Relaxed point defects in Y4Pd7Pt8 (P4/m)

Each is one defect in a periodic cell, named by the atoms that it adds and removes. Nearby atoms may have rearranged, and its site needn't be the most stable one. Unless it was free, the lattice is the bulk crystal's, which may come from another functional.

One interstitial He atom (HePd14Pt16Y8), relaxed in r2SCAN with the lattice free:
39
Lattice="0 0 8.1289 0 -9.0244 4.0644 9.0244 9.0244 -8.1289" pbc="T T T"
Pd 9.022 4.513 -6.094
Pt 8.178 7.294 -6.118
Pt 8.171 2.494 -4.062
Y 7.258 5.364 -4.062
Pt 7.291 0.845 -2.054
Pd 4.51 0.001 -2.03
Pd 3.548 2.718 -2.027
Pd 6.306 3.552 -2.032
Pd 9.022 4.513 -2.03
Pt 8.178 7.294 -2.005
Pd 4.51 -4.511 0.003
Y 3.657 -1.766 0.003
Pt 6.462 -0.878 0.003
He 9.022 0.001 0.003
Pt 2.491 0.853 0.003
Y 5.361 1.766 0.003
Pt 8.143 2.562 0.003
Y 7.255 5.366 0.003
Pd 2.715 -3.549 2.033
Pd 5.472 -2.715 2.037
Pt 1.729 -0.843 2.011
Pd 4.51 0.001 2.035
Pd 3.548 2.718 2.033
Pd 6.306 3.552 2.037
Pt 7.291 0.845 2.059
Y 1.765 -5.364 4.067
Pd 4.51 -4.511 4.067
Pt 0.878 -2.559 4.067
Y 3.659 -1.764 4.067
Pt 6.53 -0.851 4.067
Pt 2.558 0.881 4.067
Y 5.363 1.768 4.067
Pt 0.842 -7.292 6.075
Pd 2.715 -3.549 6.101
Pd 5.472 -2.715 6.097
Pt 1.729 -0.843 6.123
Y 1.763 -5.362 8.132
Pt 0.85 -2.492 8.132
Pt 0.842 -7.292 10.188
